Relaxed structures: amorphous Zr89Y11 oxide

A learned potential made each cell by melting and quenching, and DFT then relaxed it at 0 K.

A cell of the glass, with its volume free (O68Y4Zr31), relaxed in r2SCAN+rVV10:
103
Lattice="10.9154 0 0 0 10.9154 0 0 0 10.9154" pbc="T T T"
O 7.263 9.792 0.132
O 6.767 4.291 0.336
O 8.147 7.349 0.416
O 4.779 9.562 0.378
O 1.49 4.451 0.774
Zr 3.25 5.579 0.768
O 10.369 2.241 0.85
Zr 8.31 2.89 0.929
Zr 6.338 8.048 0.954
O 2.552 10.89 1.238
Zr 0.584 0.573 1.274
O 9.21 4.812 1.316
O 5.096 6.256 1.253
O 2.632 7.788 1.3
O 9.754 10.298 1.391
O 7.016 1.331 1.528
Zr 3.559 1.842 1.614
O 4.174 3.773 1.848
Zr 3.7 9.506 2.19
Zr 5.922 4.784 2.39
O 1.802 2.174 2.527
O 5.275 8.393 2.742
O 4.597 0.489 2.789
O 7.51 3.592 2.773
Zr 1.037 4.066 2.811
O 10.901 5.889 2.812
O 2.597 5.675 2.877
Zr 1.32 7.449 2.882
O 7.241 6.345 3.085
O 7.357 9.768 3.232
O 0.334 0.158 3.341
Zr 9.395 10.075 3.348
Zr 6.644 0.76 3.404
Zr 8.942 5.183 3.395
O 10.511 8.359 3.493
O 10.182 3.45 3.58
O 2.249 9.289 3.556
O 8.643 1.037 3.955
O 5.061 4.842 4.262
Y 6.365 7.927 4.6
Zr 1.784 0.065 4.843
O 1.619 4.16 4.829
Zr 3.226 5.559 4.885
O 1.601 7.166 4.94
O 9.503 6.241 5.109
O 6.019 1.732 5.161
Zr 9.494 2.422 5.221
O 8.127 4.079 5.244
O 3.077 1.625 5.33
O 4.253 7.278 5.286
O 9.079 9.269 5.43
Zr 10.568 7.915 5.571
O 0.465 1.561 5.656
O 3.538 10.053 5.711
Y 5.933 3.753 6.042
O 6.366 9.743 5.965
O 0.994 9.556 6.187
O 7.047 6.482 6.342
Zr 1.919 2.811 6.367
O 3.658 4.241 6.418
Zr 2.906 8.336 6.414
Y 4.956 0.448 6.685
O 8.775 1.144 6.67
Zr 8.841 5.33 6.879
O 9.95 3.594 7.017
Zr 8.048 10.104 7.059
O 2.252 6.393 7.267
O 10.361 6.974 7.39
O 2.294 0.954 7.737
O 7.391 3.637 7.815
O 4.515 8.154 7.802
O 4.884 2.489 8.038
O 5.423 5.251 8.224
Zr 6.454 7.167 8.187
O 9.807 9.992 8.245
O 6.911 0.422 8.307
Zr 3.417 5.093 8.337
Zr 8.754 2.22 8.397
O 2.086 3.455 8.439
Zr 0.7 10.718 8.436
O 7.667 8.686 8.454
O 1.999 8.874 8.542
O 8.111 5.975 8.794
O 10.723 1.709 8.881
Zr 0.881 7.018 8.85
O 4.351 10.731 9.044
Zr 3.359 1.819 9.249
O 0.235 5.221 9.441
Zr 6.014 3.675 9.522
Zr 3.845 8.694 9.641
O 2.833 6.591 9.823
O 9.277 3.685 9.954
O 5.534 7.546 10.026
O 7.416 2.04 10.051
Zr 0.461 3.301 10.132
O 4.011 4.204 10.119
Zr 6.158 0.287 10.255
O 10.567 7.503 10.36
Y 9.278 9.258 10.376
O 0.514 10.406 10.361
Zr 9.254 5.838 10.502
O 4.798 1.782 10.787
O 2.017 1.97 10.761

A cell of the glass, with its volume free (O68Y4Zr31), relaxed in r2SCAN+rVV10:
103
Lattice="10.7608 0 0 0 10.7608 0 0 0 10.7608" pbc="T T T"
Zr 10.751 3.848 0.028
O 0.908 0.225 0.402
O 8.735 0.157 0.368
O 6.763 2.045 0.351
Zr 8.936 6.885 0.385
Zr 2.67 9.686 0.523
Zr 3.335 3.541 0.72
Zr 6.586 4.086 0.912
O 2.325 7.716 0.899
O 3.78 1.582 1.031
O 10.424 8.154 1
O 4.697 10.06 1.193
O 5.05 6.904 1.279
O 9.748 2.811 1.408
O 8.06 5.306 1.369
O 10.563 5.552 1.407
Zr 6.277 8.587 1.581
O 1.518 3.222 1.724
Zr 7.771 1.224 2.08
O 4.945 3.856 2.128
O 2.869 5.383 2.056
O 8.101 7.743 2.255
Zr 1.139 6.989 2.447
O 2.259 10.272 2.427
Y 0.719 1.244 2.47
O 7.286 10.08 2.563
O 7.58 3.22 2.725
Zr 9.361 4.42 2.822
Zr 4.105 0.46 2.882
O 5.862 1.354 3.059
O 9.427 0.565 3.164
Zr 4.551 6.319 3.193
O 5.242 8.359 3.39
O 2.919 2.057 3.642
Zr 2.178 4.034 3.587
O 0.04 8.387 3.562
Zr 8.862 9.131 3.602
O 0.557 5.312 3.736
O 6.351 5.508 3.943
O 2.675 7.221 3.857
O 10.375 2.969 4.034
Y 5.795 3.299 4.205
O 3.889 4.73 4.455
O 8.827 5.103 4.656
O 0.888 0.773 4.843
O 3.564 10.466 4.787
O 8.327 7.935 5.147
Zr 9.583 1.523 5.239
Y 1.259 9.259 5.218
O 7.529 1.89 5.296
Zr 4.883 8.904 5.382
O 6.489 10.045 5.4
O 9.485 10.206 5.439
O 1.752 3.646 5.587
Zr 2.64 1.467 5.728
Zr 10.624 4.677 5.729
Zr 7.303 6.203 5.673
O 5.235 6.925 5.672
O 4.691 1.975 5.915
Y 3.131 6.127 6.09
O 0.962 6.297 6.223
O 3.005 8.296 6.251
Zr 6.331 0.903 6.535
O 9.57 3.031 6.666
O 6.895 4.602 7.024
O 9.246 5.937 7.047
O 0.028 8.485 6.986
Zr 8.837 8.989 6.956
O 2.006 10.523 7.111
O 7.234 7.758 7.434
O 1.958 2.091 7.545
O 3.803 4.59 7.476
O 4.919 9.556 7.507
O 7.892 10.714 7.65
O 0.401 4.575 8.004
Zr 0.21 6.784 8.142
Zr 2.953 8.994 8.142
Zr 8.727 4.314 8.222
O 6.377 1.996 8.448
Zr 2.207 3.843 8.403
O 2.271 6.959 8.539
Zr 5.482 4.289 8.576
O 10.092 0.264 8.813
O 5.124 6.502 8.831
Zr 1.302 0.754 8.935
Zr 6.047 8.366 8.898
O 9.51 8.121 9.202
Zr 8.124 1.071 9.393
O 3.264 0.134 9.517
O 4.071 2.831 9.462
O 9.298 2.805 9.515
O 1.346 9.3 9.486
O 7.208 4.488 9.667
O 9.757 5.524 9.733
O 6.38 10.364 9.808
O 1.362 2.579 9.934
O 4.076 8.513 9.9
Zr 4.993 1.031 10.153
O 2.204 4.909 10.253
Zr 3.652 6.534 10.419
Zr 10.224 9.649 10.424
O 4.853 4.791 10.604
O 7.173 7.846 10.578
